Relaxed point defects in Tl2Tc3Se6 (C2/c)

Each is one defect in a periodic cell, named by the atoms that it adds and removes. Nearby atoms may have rearranged, and its site needn't be the most stable one. Unless it was free, the lattice is the bulk crystal's, which may come from another functional.

One interstitial H atom (HSe48Tc24Tl16, charge +1), loosely relaxed in r2SCAN:
89
Lattice="0 10.0023 0 -0.1321 0 12.3532 17.397 0 -0.0341" pbc="T T T"
Tl 6.902 7.515 0.146
Tl 15.581 2.599 0.196
Tc 2.847 3.508 0.296
Se 7.271 3.67 0.316
Tc 11.502 8.465 0.31
Se 15.925 8.642 0.255
Se 12.945 0.466 0.817
Se 4.282 5.512 0.819
Tc 3.675 1.14 1.017
Se 0.669 4.764 0.981
Tc 12.349 6.098 0.999
Se 9.347 9.729 1.029
Tc 13.787 8.223 1.55
Tc 5.114 3.266 1.575
Se 14.566 5.898 2.116
Se 5.873 0.941 2.164
Se 11.184 4.171 2.406
Se 2.504 9.215 2.422
Se 2.938 2.824 2.705
Se 11.634 7.769 2.714
Tl 17.337 0.888 2.915
Tl 8.657 5.937 3.049
Tl 8.683 2.159 3.093
Tl 0.01 7.138 3.051
Se 14.407 2.785 3.478
Se 5.73 7.798 3.474
Se 6.171 4.186 3.797
Se 14.851 9.183 3.76
Se 11.474 0.899 4.053
Se 2.786 5.931 4.051
Tc 12.24 3.224 4.624
Tc 3.57 8.249 4.634
Tc 13.684 1.103 5.179
Se 16.671 4.764 5.169
Tc 5.004 6.114 5.177
Se 8.01 9.752 5.184
Se 4.41 0.494 5.384
Se 13.062 5.476 5.357
Tl 1.643 2.68 5.815
Tc 14.511 3.477 5.881
Se 10.094 3.623 5.905
Tc 5.854 8.478 5.877
Se 1.436 8.654 5.922
Tl 10.459 7.53 6.035
Tl 15.392 7.477 6.155
Tl 6.815 2.52 6.322
Se 15.863 1.387 6.439
Se 7.178 6.384 6.437
Tc 11.433 1.538 6.465
Tc 2.757 6.558 6.469
Se 4.186 4.542 6.982
Se 12.878 9.538 6.991
Se 9.274 0.261 7.162
Tc 12.262 3.914 7.169
Se 0.57 5.306 7.167
Tc 3.624 8.911 7.169
Tc 13.697 1.794 7.724
Tc 5.038 6.784 7.723
Se 14.477 4.112 8.293
Se 5.838 9.098 8.294
Se 2.614 0.926 8.543
Se 11.108 5.857 8.572
Tl 16.62 9.119 8.833
Se 11.528 2.229 8.865
Se 2.867 7.254 8.871
H 1.513 0.124 9.139
Tl 17.282 3.004 9.276
Tl 8.661 4.105 9.347
Tl 8.62 7.876 9.28
Se 14.321 7.206 9.641
Se 5.722 2.258 9.69
Se 14.67 0.926 10.008
Se 6.12 5.857 9.95
Se 2.777 4.137 10.234
Se 11.39 9.114 10.251
Tc 3.553 1.819 10.837
Tc 12.166 6.786 10.811
Se 16.65 5.317 11.342
Se 7.962 0.292 11.413
Tc 4.977 3.943 11.382
Tc 13.604 8.911 11.365
Se 13.019 4.537 11.542
Se 4.372 9.571 11.585
Se 1.387 1.414 12.056
Tc 5.809 1.572 12.104
Se 10.034 6.37 12.096
Tc 14.457 6.545 12.055
Tl 10.429 2.491 12.232
Tl 1.757 7.555 12.206

One interstitial H atom (HSe48Tc24Tl16, charge -1), loosely relaxed in r2SCAN:
89
Lattice="0 10.0023 0 -0.1321 0 12.3532 17.397 0 -0.0341" pbc="T T T"
Tl 6.853 7.546 0.165
Tc 11.502 8.41 0.162
Se 15.917 8.573 0.201
Tc 2.818 3.515 0.354
Se 7.249 3.656 0.38
Se 12.934 0.405 0.694
Se 4.255 5.511 0.904
Tc 12.321 6.034 0.855
Se 9.364 9.703 0.931
Se 0.633 4.772 0.992
Tc 3.628 1.139 1.056
Tc 13.76 8.154 1.44
Tc 5.075 3.249 1.639
Se 14.515 5.824 1.996
Se 5.824 0.913 2.2
Se 11.094 4.111 2.293
Se 2.449 9.208 2.493
Se 11.585 7.693 2.562
Se 2.891 2.813 2.758
Tl 8.536 5.881 2.935
Tl 17.251 0.908 3.073
Tl 8.639 2.128 3.051
Tl 17.344 7.199 3.098
Se 14.219 2.565 3.254
H 16.401 4.192 3.254
Se 5.646 7.79 3.527
Se 14.782 9.017 3.695
Se 6.11 4.176 3.882
Se 11.352 0.743 4.006
Se 2.719 5.932 4.24
Tc 12.149 3.085 4.499
Se 16.666 4.483 4.696
Tc 3.523 8.261 4.742
Tc 13.608 0.952 5.048
Se 13.044 5.341 5.149
Se 7.964 9.801 5.181
Tc 4.973 6.148 5.289
Se 4.377 0.523 5.407
Tc 14.48 3.318 5.617
Se 10.061 3.521 5.863
Tl 10.478 7.461 5.93
Tc 5.835 8.526 5.912
Tl 1.721 2.866 6.039
Se 1.424 8.688 6.089
Se 15.829 1.264 6.226
Tc 11.423 1.439 6.408
Tl 6.782 2.511 6.374
Tl 15.684 7.064 6.384
Se 7.201 6.445 6.458
Tc 2.773 6.619 6.676
Se 12.884 9.439 6.913
Tc 12.296 3.82 7.016
Se 9.294 0.163 7.139
Se 4.242 4.615 7.149
Tc 3.643 8.999 7.263
Se 0.658 5.384 7.462
Tc 13.741 1.704 7.568
Tc 5.1 6.876 7.812
Se 14.569 4.039 8.029
Se 5.891 9.215 8.316
Se 11.164 5.795 8.422
Se 2.498 0.969 8.609
Se 11.625 2.189 8.787
Se 3.007 7.372 9.042
Tl 0.014 3.037 9.174
Tl 8.711 4.091 9.319
Tl 8.617 7.836 9.258
Tl 0.115 9.199 9.436
Se 14.377 7.184 9.549
Se 5.682 2.289 9.745
Se 14.812 0.772 9.808
Se 6.165 5.866 10.021
Se 11.433 9.062 10.104
Se 2.76 4.187 10.309
Tc 12.196 6.731 10.668
Tc 3.506 1.844 10.863
Tc 13.631 8.853 11.246
Se 16.655 5.268 11.311
Se 7.897 0.278 11.369
Se 13.027 4.475 11.406
Tc 4.953 3.952 11.453
Se 4.319 9.586 11.605
Se 10.025 6.319 11.927
Tc 14.456 6.483 11.951
Se 1.343 1.43 12.113
Tc 5.762 1.571 12.143
Tl 10.402 2.443 12.136
Tl 15.443 2.445 12.282
Tl 1.723 7.534 12.316

One interstitial H atom (HSe48Tc24Tl16, atomic moments summing to 0.7 μB), loosely relaxed in r2SCAN:
89
Lattice="0 10.0023 0 -0.1321 0 12.3532 17.397 0 -0.0341" pbc="T T T"
Tl 15.542 2.423 -0.009
Tl 6.838 7.551 0.15
Tc 11.501 8.4 0.172
Se 15.922 8.555 0.19
Se 7.234 3.654 0.335
Tc 2.805 3.503 0.353
Se 12.937 0.395 0.699
Se 4.246 5.503 0.889
Tc 12.327 6.026 0.872
Se 9.352 9.69 0.921
Tc 3.631 1.131 1.038
Se 0.621 4.749 1.02
Tc 13.766 8.146 1.441
Tc 5.078 3.244 1.613
Se 14.529 5.82 2.013
Se 5.836 0.91 2.166
Se 11.118 4.107 2.295
Se 2.466 9.196 2.459
Se 11.597 7.694 2.576
Se 2.91 2.798 2.756
Tl 8.558 5.869 2.894
Tl 8.651 2.115 3.03
Tl 17.359 7.229 3.028
Tl 17.336 0.923 3.123
Se 14.294 2.635 3.301
Se 5.671 7.798 3.507
H 16.847 4.149 3.599
Se 14.809 9.077 3.673
Se 6.126 4.175 3.85
Se 11.393 0.782 3.988
Se 2.734 5.927 4.187
Tc 12.176 3.119 4.506
Tc 3.532 8.258 4.698
Se 16.604 4.682 4.95
Tc 13.633 0.995 5.06
Se 13.038 5.377 5.196
Tc 4.985 6.142 5.249
Se 7.969 9.792 5.167
Se 4.379 0.515 5.385
Tc 14.478 3.361 5.677
Se 10.071 3.533 5.845
Tl 10.455 7.46 5.943
Tc 5.831 8.518 5.898
Se 1.414 8.668 6.022
Tl 1.814 2.69 6.102
Se 15.844 1.306 6.261
Tl 15.45 7.448 6.254
Tc 11.425 1.458 6.395
Tl 6.809 2.51 6.353
Se 7.19 6.443 6.452
Tc 2.772 6.598 6.599
Se 12.876 9.456 6.912
Tc 12.281 3.833 7.04
Se 9.291 0.182 7.125
Se 4.239 4.595 7.092
Tc 3.617 8.976 7.226
Se 0.693 5.365 7.38
Tc 13.731 1.716 7.588
Tc 5.075 6.855 7.782
Se 14.536 4.049 8.088
Se 5.855 9.194 8.304
Se 11.141 5.789 8.441
Se 2.456 0.927 8.606
Se 11.599 2.18 8.785
Se 2.957 7.333 8.986
Tl -0.058 2.92 9.222
Tl 8.6 7.855 9.256
Tl 8.682 4.102 9.37
Tl 0.047 9.138 9.456
Se 14.369 7.165 9.552
Se 5.647 2.288 9.712
Se 14.804 0.766 9.818
Se 6.129 5.868 10.001
Se 11.429 9.047 10.113
Se 2.719 4.173 10.303
Tc 12.191 6.717 10.681
Tc 3.483 1.837 10.851
Se 16.636 5.21 11.337
Tc 13.628 8.838 11.251
Se 7.899 0.281 11.351
Tc 4.928 3.948 11.427
Se 13.02 4.464 11.422
Se 4.307 9.58 11.578
Se 10.026 6.311 11.948
Tc 14.454 6.468 11.959
Se 1.329 1.419 12.12
Tc 5.753 1.569 12.109
Tl 10.416 2.425 12.135
Tl 1.743 7.499 12.288
